Relaxed point defects in GaIn15O24 (R-3)

Each is one defect in a periodic cell, named by the atoms that it adds and removes. Nearby atoms may have rearranged, and its site needn't be the most stable one. Unless it was free, the lattice is the bulk crystal's, which may come from another functional.

One interstitial In atom (Ga2In31O48, charge +3), loosely relaxed in r2SCAN:
81
Lattice="-7.133 -4.1182 5.8484 0 8.2365 5.8484 -7.133 4.1182 -5.8484" pbc="T T T"
Ga -7.133 4.118 -5.836
In -10.67 2.073 -2.854
In -3.593 2.079 -2.853
In -7.138 8.205 -2.854
In -7.372 1.939 -2.739
In -5.126 4.999 -2.739
In -8.902 5.418 -2.739
O -5.518 2.873 -2.391
O -9.019 3.343 -2.395
O -6.863 6.139 -2.395
O -10.639 1.716 -0.732
O -3.303 2.284 -0.728
O -7.457 8.356 -0.731
O -7.415 2.076 -0.5
O -5.225 4.896 -0.499
O -8.761 5.382 -0.499
In -3.251 0.184 -0.18
In -12.484 2.723 -0.182
In -5.359 2.784 -0.225
In -9.181 3.246 -0.232
In -6.863 6.327 -0.232
In -5.664 9.449 -0.181
In -11.046 -0.118 0.213
In -1.51 2.845 0.216
In -8.842 9.626 0.215
O -5.187 0.735 0.62
O -11.041 4.127 0.614
O -5.172 7.498 0.617
O -1.541 0.833 1.034
O -12.773 0.918 1.032
O -7.081 10.603 1.034
O -8.684 3.174 1.862
O -5.566 3.258 1.871
O -7.173 5.929 1.862
O -7.453 0.069 2.143
O -3.466 5.868 2.143
O -10.478 6.417 2.145
Ga -7.154 4.126 2.212
O -10.39 0.012 2.313
O -1.952 3.352 2.315
O -9.06 8.992 2.313
In -5.597 1.139 2.724
In -10.488 4.273 2.719
In -5.319 6.945 2.722
In -8.916 1.291 3.12
In -3.799 3.99 3.119
In -8.686 7.075 3.116
O -5.216 -0.769 3.57
O -12.325 4.902 3.57
O -3.857 8.224 3.572
O -3.862 1.874 3.684
O -10.718 2.406 3.686
O -6.823 8.078 3.686
O -7.105 2.237 3.979
O -8.753 5.021 3.958
O -5.517 5.09 3.98
O -7.183 -2.369 4.831
O -1.49 7.321 4.832
O -12.726 7.404 4.83
In -7.123 4.114 4.969
O -9.138 7.491 5.248
O -9.06 0.691 5.255
O -3.202 4.164 5.255
In -10.679 2.058 5.837
In -3.575 2.079 5.836
In -7.145 8.219 5.836
In -7.367 1.62 6.145
In -4.852 5.167 6.146
In -9.174 5.565 6.143
O -5.641 2.977 6.259
O -8.865 3.4 6.254
O -6.891 5.979 6.259
O -6.785 -0.277 6.708
O -11.109 6.01 6.705
O -3.502 6.62 6.708
O -7.401 2.043 8.254
O -5.2 4.924 8.255
O -8.797 5.388 8.255
In -5.391 2.841 8.615
In -9.11 3.25 8.616
In -6.897 6.265 8.616

One interstitial In atom (Ga2In31O48, charge +1), loosely relaxed in r2SCAN:
81
Lattice="-7.133 -4.1182 5.8484 0 8.2365 5.8484 -7.133 4.1182 -5.8484" pbc="T T T"
Ga -7.133 4.118 -5.843
In -10.667 2.071 -2.853
In -3.591 2.082 -2.853
In -7.141 8.203 -2.853
In -7.369 1.935 -2.739
In -5.124 5.004 -2.74
In -8.908 5.416 -2.739
O -5.518 2.879 -2.391
O -9.013 3.341 -2.391
O -6.869 6.134 -2.393
O -10.635 1.718 -0.73
O -3.304 2.286 -0.73
O -7.46 8.355 -0.732
O -7.408 2.077 -0.501
O -5.228 4.902 -0.501
O -8.765 5.38 -0.5
In -3.254 0.183 -0.184
In -12.482 2.726 -0.184
In -5.357 2.791 -0.219
In -9.173 3.244 -0.221
In -6.869 6.325 -0.224
In -5.662 9.447 -0.185
In -11.045 -0.118 0.21
In -1.51 2.846 0.211
In -8.844 9.626 0.211
O -5.181 0.736 0.62
O -11.04 4.12 0.619
O -5.179 7.501 0.619
O -1.539 0.831 1.032
O -12.776 0.915 1.029
O -7.081 10.606 1.03
O -8.677 3.172 1.868
O -5.549 3.262 1.87
O -7.185 5.941 1.864
O -7.452 0.067 2.139
O -3.466 5.871 2.143
O -10.482 6.421 2.143
Ga -7.141 4.133 2.246
O -10.393 0.013 2.308
O -1.949 3.35 2.31
O -9.057 8.996 2.309
In -5.593 1.136 2.725
In -10.488 4.273 2.723
In -5.32 6.947 2.724
In -8.911 1.288 3.119
In -3.796 3.994 3.116
In -8.695 7.076 3.117
O -5.21 -0.772 3.573
O -12.33 4.896 3.572
O -3.86 8.231 3.574
O -3.853 1.869 3.683
O -10.723 2.399 3.682
O -6.826 8.086 3.685
O -7.088 2.198 3.985
O -8.794 5.027 3.968
O -5.506 5.107 3.975
O -7.182 -2.371 4.827
O -1.488 7.324 4.828
O -12.729 7.405 4.826
In -7.128 4.108 4.958
O -3.197 4.169 5.249
O -9.143 7.501 5.248
O -9.062 0.684 5.252
In -10.677 2.062 5.838
In -3.58 2.079 5.838
In -7.143 8.216 5.838
In -7.357 1.613 6.14
In -4.857 5.179 6.137
In -9.185 5.558 6.135
O -5.621 2.962 6.269
O -8.883 3.385 6.266
O -6.892 5.998 6.268
O -6.785 -0.289 6.715
O -11.119 6.016 6.711
O -3.495 6.624 6.713
O -7.401 2.039 8.255
O -5.196 4.927 8.253
O -8.802 5.391 8.254
In -5.39 2.839 8.604
In -9.112 3.249 8.605
In -6.897 6.267 8.605

One interstitial In atom (Ga2In31O48, charge +2, atomic moments summing to 0.7 μB), loosely relaxed in r2SCAN:
81
Lattice="-7.133 -4.1182 5.8484 0 8.2365 5.8484 -7.133 4.1182 -5.8484" pbc="T T T"
Ga -7.132 4.118 -5.839
In -10.669 2.072 -2.853
In -3.592 2.08 -2.853
In -7.139 8.204 -2.854
In -7.371 1.936 -2.739
In -5.124 5.002 -2.739
In -8.905 5.417 -2.739
O -5.518 2.876 -2.391
O -9.016 3.342 -2.393
O -6.866 6.136 -2.394
O -10.637 1.716 -0.731
O -3.303 2.285 -0.729
O -7.458 8.355 -0.732
O -7.412 2.077 -0.5
O -5.226 4.899 -0.499
O -8.762 5.381 -0.499
In -3.252 0.184 -0.182
In -12.483 2.725 -0.183
In -5.358 2.787 -0.222
In -9.178 3.245 -0.227
In -6.866 6.326 -0.228
In -5.663 9.448 -0.183
In -11.045 -0.118 0.212
In -1.51 2.846 0.213
In -8.843 9.626 0.213
O -5.184 0.736 0.62
O -11.041 4.123 0.616
O -5.175 7.499 0.618
O -1.54 0.832 1.033
O -12.775 0.916 1.031
O -7.081 10.604 1.033
O -8.683 3.172 1.864
O -5.559 3.26 1.871
O -7.179 5.935 1.863
O -7.453 0.068 2.141
O -3.466 5.869 2.143
O -10.48 6.419 2.144
Ga -7.15 4.129 2.224
O -10.392 0.012 2.31
O -1.95 3.351 2.312
O -9.059 8.994 2.311
In -5.596 1.138 2.724
In -10.488 4.273 2.721
In -5.319 6.945 2.723
In -8.915 1.289 3.119
In -3.797 3.992 3.118
In -8.691 7.076 3.117
O -5.213 -0.771 3.572
O -12.328 4.899 3.571
O -3.858 8.227 3.573
O -3.858 1.871 3.683
O -10.721 2.403 3.684
O -6.824 8.081 3.686
O -7.098 2.219 3.982
O -8.774 5.024 3.963
O -5.509 5.1 3.98
O -7.182 -2.37 4.829
O -1.489 7.322 4.83
O -12.728 7.404 4.828
In -7.124 4.113 4.962
O -9.14 7.496 5.249
O -9.061 0.688 5.253
O -3.199 4.166 5.252
In -10.677 2.06 5.837
In -3.578 2.079 5.837
In -7.144 8.217 5.837
In -7.362 1.618 6.142
In -4.854 5.172 6.142
In -9.179 5.561 6.139
O -5.631 2.97 6.264
O -8.873 3.393 6.26
O -6.891 5.988 6.264
O -6.785 -0.282 6.711
O -11.114 6.013 6.708
O -3.498 6.622 6.71
O -7.4 2.041 8.255
O -5.198 4.926 8.255
O -8.799 5.389 8.255
In -5.39 2.84 8.609
In -9.111 3.249 8.611
In -6.897 6.266 8.61

O in place of one Ga atom (GaIn30O49, charge +1, atomic moments summing to 1.7 μB), loosely relaxed in r2SCAN:
80
Lattice="-7.133 -4.1182 5.8484 0 8.2365 5.8484 -7.133 4.1182 -5.8484" pbc="T T T"
In -5.117 5.012 -2.697
In -7.41 1.907 -2.603
O -5.57 2.862 -2.476
O -9.03 3.319 -2.398
O -6.876 6.162 -2.389
O -10.626 1.713 -0.773
O -3.369 2.325 -0.804
O -7.382 8.448 -0.682
O -7.41 2.073 -0.462
O -5.25 4.886 -0.519
O -8.766 5.374 -0.518
In -3.305 0.138 -0.188
In -12.472 2.787 -0.176
In -5.374 2.806 -0.16
In -9.145 3.242 -0.157
In -6.895 6.303 -0.163
In -3.56 6.155 0.015
In -1.632 2.958 0.269
O -7.057 11.997 0.369
O -5.197 0.752 0.636
O -11.004 4.091 0.628
O -5.192 7.463 0.614
O -12.616 0.972 1.027
O -6.951 10.904 0.98
O -1.86 1.001 1.087
O -8.632 3.189 1.912
O -5.602 3.265 1.914
O -7.161 5.886 1.91
O -10.383 6.412 2.132
O -7.484 0.118 2.155
O -3.53 5.814 2.165
O -8.921 9.043 2.197
O -10.411 0.022 2.284
O -1.959 3.424 2.389
In -5.652 1.194 2.741
In -10.369 4.262 2.723
In -12.469 6.917 2.712
In -5.348 6.872 2.747
In -2.016 7.326 2.767
Ga -7.136 4.107 2.933
In -0.007 4.122 2.931
In -3.565 10.283 2.93
In -8.916 1.341 3.12
In -1.805 1.316 3.13
In -3.896 3.951 3.108
In -8.615 7.028 3.09
O -12.292 4.78 3.429
O -3.903 8.222 3.547
O -5.231 -0.755 3.579
O -3.875 1.817 3.696
O -10.741 2.399 3.701
O -6.798 8.104 3.696
O -7.104 2.338 3.945
O -8.676 4.956 3.938
O -5.644 5.03 3.945
O -7.268 -2.031 4.793
O -12.373 7.189 4.759
O -1.671 7.17 4.841
O -9.073 0.747 5.237
O -3.296 4.087 5.205
O -9.048 7.454 5.196
In -12.556 5.216 5.509
In -3.586 2.034 5.841
In -7.123 8.212 5.862
In -7.384 1.925 6.026
In -5.153 4.974 6.022
In -8.883 5.383 6.028
In -1.881 5.412 5.95
In -10.915 8.047 6.003
O -5.51 2.85 6.369
O -9.029 3.313 6.388
O -6.877 6.134 6.362
O -6.823 -0.141 6.605
O -3.693 6.49 6.632
O -10.914 5.896 6.657
O -7.384 2.075 8.259
O -5.243 4.904 8.271
O -8.74 5.333 8.299
In -6.89 6.306 8.544
In -3.573 6.18 8.762

O in place of one Ga atom (GaIn30O49, charge -1), loosely relaxed in r2SCAN:
80
Lattice="-7.133 -4.1182 5.8484 0 8.2365 5.8484 -7.133 4.1182 -5.8484" pbc="T T T"
O -6.977 3.966 -4.867
In -7.374 1.939 -2.691
In -5.105 4.983 -2.678
O -5.522 2.878 -2.385
O -9.033 3.306 -2.378
O -6.859 6.147 -2.414
O -3.33 2.346 -0.848
O -10.717 1.706 -0.723
O -7.416 8.418 -0.709
O -7.419 2.077 -0.501
O -5.241 4.91 -0.499
O -8.763 5.375 -0.533
In -5.346 2.81 -0.179
In -9.167 3.228 -0.175
In -6.894 6.324 -0.188
In -1.534 2.892 0.199
O -5.198 0.772 0.586
O -11.024 4.084 0.595
O -5.198 7.496 0.59
O -12.812 0.58 1.083
O -2.006 1.036 1.112
O -6.879 10.691 1.07
O -8.644 3.198 1.9
O -5.59 3.277 1.9
O -7.162 5.887 1.89
O -7.467 0.14 2.136
O -3.543 5.828 2.135
O -10.38 6.387 2.116
O -10.401 0.056 2.24
O -8.982 9.021 2.222
O -1.942 3.445 2.371
In -6.895 -1.928 2.744
In -5.623 1.205 2.699
In -10.399 4.26 2.707
In -5.352 6.892 2.714
In -2.023 7.345 2.739
Ga -7.128 4.112 2.921
In -0.009 4.135 2.93
In -8.9 1.34 3.111
In -1.812 1.317 3.112
In -3.858 3.976 3.113
In -8.618 7.038 3.071
O -5.139 -0.712 3.473
O -12.3 4.785 3.456
O -3.938 8.262 3.49
O -3.877 1.861 3.702
O -10.745 2.392 3.682
O -6.805 8.116 3.664
O -7.092 2.347 3.932
O -8.674 4.957 3.922
O -5.634 5.043 3.933
O -12.324 7.203 4.705
O -7.202 -2.024 4.775
O -1.776 7.132 4.76
O -9.056 0.749 5.225
O -3.268 4.12 5.22
O -9.035 7.461 5.174
In -5.413 -1.305 5.562
In -12.644 5.311 5.552
In -3.291 8.38 5.613
In -10.687 2.053 5.848
In -3.573 2.055 5.83
In -7.115 8.226 5.838
In -7.372 1.909 6.025
In -5.122 5.001 6.022
In -8.866 5.393 6.015
In -1.819 5.494 5.969
In -10.919 8.012 5.97
O -5.502 2.861 6.35
O -9.022 3.316 6.357
O -6.861 6.154 6.361
O -10.897 5.898 6.627
O -3.682 6.512 6.628
O -6.784 -0.115 6.655
O -7.38 2.099 8.239
O -5.234 4.907 8.243
O -8.748 5.351 8.237
In -5.338 2.803 8.547
In -10.693 6.185 8.748
In -3.564 6.177 8.743

O in place of one Ga atom (GaIn30O49, charge -3), loosely relaxed in r2SCAN:
80
Lattice="-7.133 -4.1182 5.8484 0 8.2365 5.8484 -7.133 4.1182 -5.8484" pbc="T T T"
O -6.223 3.672 -4.644
In -5.228 4.88 -2.794
In -7.377 1.902 -2.691
O -8.991 3.315 -2.433
O -6.911 6.143 -2.403
O -5.515 2.753 -2.268
O -10.607 1.679 -0.928
O -3.326 2.291 -0.779
O -7.432 8.398 -0.742
O -7.452 2.06 -0.48
O -5.281 4.882 -0.537
O -8.767 5.369 -0.547
In -3.289 0.142 -0.199
In -9.209 3.198 -0.223
In -6.907 6.304 -0.198
In -5.365 2.79 -0.149
In -7.198 -0.011 0.018
In -3.592 6.146 -0.016
In -1.513 2.87 0.199
In -11.129 -0.097 0.264
O -11.004 4.181 0.501
O -5.231 0.747 0.613
O -5.234 7.467 0.6
O -1.917 0.984 1.101
O -6.836 10.512 1.122
O -11.956 1.645 1.268
O -8.689 3.176 1.88
O -5.631 3.278 1.911
O -7.215 5.878 1.898
O -3.58 5.816 2.131
O -10.41 6.369 2.108
O -7.497 0.142 2.161
O -8.998 8.979 2.202
O -1.967 3.44 2.349
O -10.367 -0.112 2.391
In -10.475 4.181 2.643
In -6.913 -1.933 2.746
In -5.665 1.205 2.717
In -5.408 6.88 2.712
In -2.047 7.32 2.741
Ga -7.201 4.113 2.921
In -0.013 4.111 2.904
In -3.582 10.239 2.943
In -8.979 1.309 3.13
In -1.81 1.306 3.096
In -3.881 3.971 3.104
In -8.704 7.026 3.141
O -5.152 -0.707 3.448
O -12.328 4.772 3.441
O -3.969 8.202 3.527
O -3.89 1.873 3.677
O -10.731 2.397 3.748
O -6.861 8.066 3.707
O -7.142 2.353 3.928
O -8.732 4.949 3.93
O -5.668 5.034 3.931
O -12.248 7.179 4.664
O -7.19 -2.028 4.769
O -1.765 7.142 4.763
O -3.273 4.149 5.204
O -9.082 0.728 5.253
O -9.135 7.469 5.252
In -5.389 -1.277 5.574
In -12.654 5.316 5.566
In -3.556 2.095 5.815
In -7.408 1.924 6.023
In -5.155 5.009 6.01
In -8.952 5.416 6.032
In -1.775 5.51 5.983
O -5.521 2.872 6.324
O -9.056 3.315 6.37
O -6.906 6.15 6.363
O -6.817 -0.06 6.627
O -3.686 6.503 6.61
O -10.943 5.865 6.671
O -7.393 2.102 8.247
O -5.265 4.904 8.207
O -8.757 5.307 8.262
In -5.346 2.797 8.527
In -3.562 6.168 8.712

O in place of one Ga atom (GaIn30O49, charge +2, atomic moments summing to 0.8 μB), loosely relaxed in r2SCAN:
80
Lattice="-7.133 -4.1182 5.8484 0 8.2365 5.8484 -7.133 4.1182 -5.8484" pbc="T T T"
In -5.108 5.018 -2.684
In -8.918 5.43 -2.683
In -7.397 1.906 -2.599
O -5.544 2.854 -2.455
O -9.025 3.331 -2.416
O -6.877 6.169 -2.382
O -10.617 1.719 -0.772
O -3.325 2.277 -0.753
O -7.399 8.437 -0.696
O -7.403 2.08 -0.466
O -5.24 4.884 -0.515
O -8.764 5.374 -0.503
In -12.456 2.801 -0.154
In -5.366 2.807 -0.15
In -6.89 6.296 -0.15
In -9.137 3.244 -0.147
In -3.559 6.167 0.011
O -7.108 11.933 0.321
O -5.186 0.751 0.643
O -10.994 4.105 0.644
O -5.196 7.459 0.628
O -1.705 0.949 1.03
O -7.049 10.86 0.986
O -12.587 1.004 1.052
O -8.63 3.197 1.916
O -5.602 3.26 1.914
O -7.164 5.884 1.916
O -7.484 0.123 2.148
O -3.511 5.798 2.163
O -10.401 6.434 2.152
O -8.921 9.044 2.207
O -10.404 0.014 2.297
O -1.975 3.33 2.305
In -5.661 1.196 2.749
In -10.37 4.279 2.738
In -5.35 6.858 2.752
In -2.019 7.328 2.751
Ga -7.136 4.111 2.935
In -0.006 4.119 2.925
In -10.701 10.282 2.923
In -3.562 10.282 2.927
In -8.913 1.361 3.104
In -3.896 3.937 3.092
In -8.616 7.035 3.093
O -12.291 4.827 3.463
O -3.905 8.223 3.531
O -5.255 -0.758 3.599
O -3.859 1.798 3.686
O -10.751 2.415 3.698
O -6.794 8.102 3.703
O -7.098 2.345 3.945
O -8.676 4.963 3.94
O -5.636 5.025 3.941
O -7.222 -2.061 4.763
O -12.507 7.236 4.817
O -1.686 7.171 4.841
O -9.068 0.773 5.211
O -3.293 4.083 5.185
O -9.069 7.46 5.197
In -12.592 5.212 5.539
In -3.341 8.348 5.63
In -3.586 2.04 5.852
In -7.132 8.217 5.86
In -8.701 -1.114 6.04
In -7.378 1.946 6.023
In -5.152 4.973 6.016
In -8.897 5.393 6.019
In -1.887 5.4 5.959
In -10.929 8.054 6.012
O -5.508 2.857 6.378
O -9.031 3.322 6.388
O -6.878 6.135 6.351
O -6.814 -0.123 6.616
O -10.94 5.918 6.637
O -3.686 6.493 6.64
O -7.393 2.069 8.267
O -5.239 4.904 8.273
O -8.754 5.341 8.285
In -6.893 6.304 8.517
In -5.35 2.809 8.576

O in place of one Ga atom (GaIn30O49, charge -2, atomic moments summing to 0.9 μB), loosely relaxed in r2SCAN:
80
Lattice="-7.133 -4.1182 5.8484 0 8.2365 5.8484 -7.133 4.1182 -5.8484" pbc="T T T"
O -6.5 3.432 -4.638
In -7.429 1.887 -2.639
O -5.567 2.858 -2.407
O -8.991 3.323 -2.429
O -6.893 6.155 -2.389
O -10.58 1.714 -0.884
O -3.352 2.317 -0.809
O -7.439 8.385 -0.741
O -7.422 2.074 -0.476
O -5.248 4.901 -0.528
O -8.775 5.37 -0.538
In -5.36 2.809 -0.191
In -9.181 3.226 -0.204
In -6.91 6.308 -0.19
In -3.563 6.158 0.007
In -11.03 -0.099 0.206
In -1.525 2.884 0.194
O -5.212 0.764 0.593
O -11.004 4.129 0.565
O -5.212 7.47 0.596
O -1.919 0.992 1.087
O -12.271 1.356 1.142
O -6.946 10.352 1.055
O -8.654 3.192 1.892
O -5.608 3.278 1.893
O -7.19 5.888 1.898
O -7.469 0.151 2.148
O -3.562 5.825 2.147
O -10.408 6.385 2.122
O -9.026 8.98 2.225
O -1.965 3.438 2.348
O -10.342 -0.048 2.363
In -5.635 1.204 2.705
In -10.413 4.239 2.679
In -5.381 6.889 2.721
In -6.912 -1.922 2.751
In -2.036 7.337 2.755
Ga -7.155 4.114 2.922
In -0.019 4.121 2.908
In -3.576 10.283 2.926
In -12.238 0.911 3.12
In -8.916 1.329 3.138
In -1.8 1.316 3.092
In -3.877 3.965 3.097
In -8.673 7.028 3.12
O -12.309 4.78 3.438
O -5.148 -0.704 3.474
O -3.96 8.241 3.513
O -3.877 1.861 3.681
O -10.71 2.42 3.73
O -6.842 8.086 3.699
O -7.105 2.356 3.937
O -8.698 4.96 3.936
O -5.656 5.04 3.932
O -12.341 7.207 4.729
O -7.216 -1.998 4.762
O -1.784 7.103 4.779
O -9.075 0.747 5.247
O -3.306 4.105 5.205
O -9.099 7.471 5.23
In -12.614 5.266 5.523
In -5.396 -1.295 5.595
In -3.287 8.373 5.641
In -3.586 2.053 5.824
In -7.158 8.222 5.866
In -7.393 1.923 6.036
In -5.167 4.993 6.022
In -8.931 5.418 6.038
In -1.856 5.437 5.96
O -5.518 2.865 6.353
O -9.041 3.325 6.372
O -6.899 6.151 6.37
O -6.811 -0.059 6.64
O -3.709 6.494 6.615
O -10.945 5.913 6.654
O -5.266 4.909 8.234
O -7.39 2.109 8.261
O -8.765 5.328 8.256
In -5.35 2.815 8.564
In -3.573 6.185 8.727

O in place of one In atom (Ga2In29O49, charge +1, atomic moments summing to 1.7 μB), loosely relaxed in r2SCAN:
80
Lattice="-7.133 -4.1182 5.8484 0 8.2365 5.8484 -7.133 4.1182 -5.8484" pbc="T T T"
In -3.555 2.087 -2.891
In -5.251 4.928 -2.81
In -7.423 1.914 -2.717
O -5.531 2.835 -2.395
O -9.052 3.328 -2.382
O -6.901 6.163 -2.436
O -10.65 1.69 -0.759
O -3.31 2.312 -0.757
O -7.399 8.41 -0.807
O -5.184 4.945 -0.599
O -7.434 2.095 -0.491
O -8.746 5.395 -0.53
In -3.298 0.166 -0.173
In -5.383 2.832 -0.174
In -6.88 6.317 -0.191
In -9.183 3.275 -0.13
In -5.651 9.455 -0.043
In -10.683 6.177 0.067
In -3.564 6.163 0.105
O -11.057 4.108 0.482
O -5.192 0.781 0.621
O -5.191 7.497 0.652
O -12.787 0.87 0.956
O -1.568 0.854 1.006
O -7.115 10.607 1.045
O -8.52 3.184 1.907
O -5.544 3.295 1.89
O -7.137 5.897 1.883
O -7.486 0.126 2.146
O -2.007 3.34 2.245
O -3.478 5.839 2.218
O -10.494 6.516 2.165
O -9.055 8.984 2.281
O -10.444 0.149 2.351
In -6.895 -1.918 2.736
In -5.618 1.191 2.733
In -12.443 6.974 2.712
In -5.357 6.897 2.786
Ga -7.073 4.124 2.889
In -0.112 4.09 2.879
In -1.828 1.281 3.093
In -8.881 1.429 3.062
In -3.854 3.952 3.139
In -8.69 6.978 3.058
O -10.988 3.998 3.151
O -5.223 -0.749 3.537
O -12.187 4.596 3.577
O -3.87 8.231 3.568
O -3.849 1.84 3.705
O -10.931 2.67 3.66
O -6.841 8.102 3.686
O -7.052 2.342 3.924
O -5.596 5.048 3.936
O -8.466 4.962 3.983
O -7.189 -2.36 4.818
O -12.703 7.263 4.801
O -1.501 7.319 4.839
O -9.114 0.827 5.145
O -3.227 4.142 5.219
O -9.111 7.421 5.202
In -5.375 -1.363 5.634
In -7.152 8.231 5.837
Ga -0.033 8.232 5.836
In -8.656 -1.186 5.987
In -7.352 1.953 5.995
In -5.116 5.017 6.022
In -8.903 5.413 6.044
In -1.783 5.477 6.032
In -10.982 8.074 6.013
O -5.517 2.903 6.35
O -9.02 3.326 6.403
O -6.872 6.157 6.364
O -6.852 -0.12 6.574
O -3.629 6.534 6.604
O -10.971 5.986 6.666
O -7.319 2.048 8.284
O -5.251 4.938 8.254
O -8.771 5.384 8.261
In -9.107 3.244 8.628
In -3.57 6.174 8.772

O in place of one In atom (Ga2In29O49, charge -1), loosely relaxed in r2SCAN:
80
Lattice="-7.133 -4.1182 5.8484 0 8.2365 5.8484 -7.133 4.1182 -5.8484" pbc="T T T"
In -5.21 4.975 -2.799
O -5.516 2.852 -2.415
O -9.055 3.327 -2.395
O -6.904 6.149 -2.431
O -10.654 1.67 -0.783
O -3.312 2.304 -0.764
O -7.432 8.394 -0.796
O -5.202 4.933 -0.581
O -7.423 2.096 -0.545
O -8.746 5.401 -0.545
In -3.3 0.163 -0.179
In -5.401 2.836 -0.173
In -6.891 6.313 -0.184
In -9.194 3.273 -0.096
In -5.636 9.438 -0.091
In -7.165 0.017 -0.005
In -10.699 6.14 0.074
In -3.57 6.19 0.072
O -11.069 4.114 0.404
O -5.191 0.784 0.615
O -5.204 7.497 0.663
O -12.785 0.895 0.965
O -1.566 0.857 0.997
O -7.108 10.602 1.029
O -8.49 3.145 1.866
O -5.554 3.294 1.894
O -7.131 5.892 1.872
O -7.499 0.14 2.163
O -3.475 5.836 2.202
O -10.484 6.544 2.156
O -10.433 0.13 2.339
O -1.994 3.34 2.251
O -9.037 8.969 2.29
In -6.889 -1.912 2.727
In -5.64 1.208 2.731
In -12.429 6.933 2.724
In -5.363 6.875 2.781
In -10.685 -2.027 2.935
Ga -7.156 4.131 2.911
In -0.067 4.08 2.878
In -10.694 10.267 2.924
In -8.909 1.493 3.044
In -1.827 1.28 3.097
In -3.859 3.949 3.131
In -8.686 6.925 3.1
In -7.411 10.149 3.119
O -10.965 4.034 3.313
O -5.219 -0.754 3.491
O -12.272 4.628 3.641
O -3.867 8.232 3.556
O -3.853 1.844 3.683
O -10.946 2.622 3.731
O -6.826 8.093 3.688
O -7.053 2.34 3.946
O -5.563 5.044 3.937
O -8.424 5.018 4.028
O -7.186 -2.356 4.813
O -12.72 7.301 4.809
O -1.509 7.313 4.836
O -9.115 0.812 5.138
O -3.233 4.122 5.228
O -9.108 7.47 5.24
In -5.356 -1.337 5.615
Ga -0.021 8.231 5.832
In -8.658 -1.181 5.985
In -7.367 1.948 5.998
In -5.12 4.998 6.02
In -8.868 5.411 5.994
In -1.785 5.456 6.043
In -10.987 8.076 6.018
O -5.531 2.891 6.358
O -9.017 3.317 6.415
O -6.833 6.194 6.388
O -6.862 -0.12 6.569
O -10.966 5.975 6.643
O -3.62 6.528 6.602
O -8.765 5.386 8.242
O -7.332 2.049 8.289
O -5.25 4.911 8.255
In -9.112 3.244 8.615

O in place of one In atom (Ga2In29O49, charge -3), loosely relaxed in r2SCAN:
80
Lattice="-7.133 -4.1182 5.8484 0 8.2365 5.8484 -7.133 4.1182 -5.8484" pbc="T T T"
O -5.5 2.862 -2.4
O -9.049 3.329 -2.394
O -6.879 6.136 -2.419
O -10.645 1.643 -0.782
O -7.412 8.394 -0.794
O -3.309 2.282 -0.741
O -7.422 2.055 -0.561
O -5.283 4.887 -0.49
O -8.741 5.41 -0.543
In -3.298 0.151 -0.174
In -12.475 2.759 -0.212
In -5.409 2.816 -0.161
In -6.885 6.304 -0.179
In -9.167 3.27 -0.107
In -5.643 9.451 -0.057
In -10.703 6.147 0.041
O -11.028 4.116 0.309
O -5.198 0.758 0.622
O -5.242 7.483 0.708
O -1.564 0.848 1.006
O -12.779 0.906 0.998
O -7.108 10.618 1.033
O -8.403 3.098 1.816
O -5.532 3.256 1.915
O -7.146 5.866 1.875
O -10.43 6.745 2.035
O -3.494 5.826 2.135
O -7.499 0.127 2.171
O -10.369 0.004 2.251
O -1.948 3.336 2.277
O -8.996 9.009 2.296
In -12.413 6.892 2.731
In -2.014 7.336 2.745
In -5.657 1.191 2.751
In -5.363 6.849 2.767
Ga -7.156 4.104 2.906
In -10.689 10.247 2.932
In -10.666 -2.035 2.953
O -12.238 4.745 2.956
In -12.23 0.898 3.092
In -1.788 1.285 3.109
In -8.967 1.485 3.064
In -3.833 3.954 3.095
In -8.682 6.904 3.087
In -7.382 10.155 3.121
O -5.219 -0.778 3.495
O -3.877 8.212 3.572
O -3.838 1.837 3.656
O -10.8 2.286 3.698
O -6.817 8.072 3.694
O -5.548 5.03 3.93
O -7.065 2.326 3.955
O -8.393 5.014 4.013
O -11.476 4.923 4.227
O -7.19 -2.356 4.817
O -1.525 7.308 4.842
O -12.764 7.376 4.813
O -9.052 0.748 5.218
O -3.223 4.144 5.189
O -9.125 7.444 5.214
In -10.728 2.12 5.775
In -7.181 8.22 5.85
In -8.639 -1.183 6.01
In -7.388 1.926 6.016
In -5.127 4.978 6.017
In -8.94 5.386 5.963
In -1.779 5.452 6.039
In -11.009 8.042 6.022
O -5.539 2.882 6.331
O -9.045 3.323 6.383
O -6.858 6.162 6.379
O -6.818 -0.142 6.573
O -3.627 6.515 6.611
O -10.974 5.958 6.704
O -5.253 4.895 8.248
O -8.759 5.346 8.249
O -7.404 2.072 8.256
In -6.899 6.302 8.571
In -7.132 -0.027 8.739
Ga -7.141 4.124 11.677
